Relaxed structures: Pn-3m Cu2O(111) on I41/amd YVO4(110)

1 cell of Cu2O(111) on 1 of YVO4(110), with [1-10] along [1-1-1]; the film is strained by +4.8% and −3.3% in the plane and −1.4% along its normal. The learned potential PET-MAD placed the film on the substrate, for up to three pairs of terminations. DFT then relaxed up to 6 Å on each side of the interface, with the rest of the substrate held and the rest of the film rigid, and the same atoms of each slab alone.

The strained slab of Pn-3m Cu2O(111) alone (36 Cu and 18 O atoms), relaxed in r2SCAN+rVV10:
54
Lattice="5.9249 0 0 -2.5927 5.3275 0 0 0 33.6" pbc="T T F"
O 3.417 4.743 6.635
Cu 4.587 0.357 7.216
Cu 1.467 0.397 7.272
Cu 3.339 3.057 7.289
Cu -0.195 2.42 7.582
O 3.055 1.27 7.693
O 0.744 3.24 9.021
Cu 3.361 1.353 9.536
Cu -0.719 4.154 9.635
Cu 2.203 4.168 9.612
Cu 0.606 1.539 9.77
O -2.217 5.073 10.164
O 3.608 1.446 11.371
Cu -0.83 2.365 11.976
Cu 2.13 2.367 11.977
Cu -2.129 5.03 11.977
Cu 0.834 5.03 11.977
O 0.656 3.288 12.555
O -2.074 4.996 13.812
Cu 2.009 0.589 14.388
Cu 4.969 0.591 14.39
Cu 0.71 3.254 14.39
Cu 3.673 3.254 14.39
O 3.495 1.513 14.967
O 0.766 3.22 16.225
Cu 0.588 1.478 16.802
Cu 3.549 1.478 16.802
Cu -0.709 4.143 16.802
Cu 2.255 4.141 16.801
O -2.183 5.064 17.38
O 3.605 1.444 18.638
Cu -0.83 2.365 19.213
Cu 2.13 2.367 19.215
Cu -2.129 5.03 19.215
Cu 0.834 5.03 19.215
O 0.656 3.288 19.792
O -2.074 4.996 21.05
Cu 2.009 0.589 21.626
Cu 4.969 0.591 21.627
Cu 0.71 3.254 21.628
Cu 3.673 3.254 21.627
O 3.495 1.513 22.205
O 0.79 3.196 23.433
Cu 2.292 4.191 23.837
Cu 3.506 1.238 24.036
Cu 0.646 1.455 24.018
Cu -0.684 4.151 23.96
O -2.155 5.051 24.559
O 3.568 0.983 25.879
Cu 3.429 3.915 26.06
Cu -0.874 2.026 26.286
Cu 0.877 4.513 26.324
Cu 2.064 1.952 26.353
O 0.602 2.835 26.944
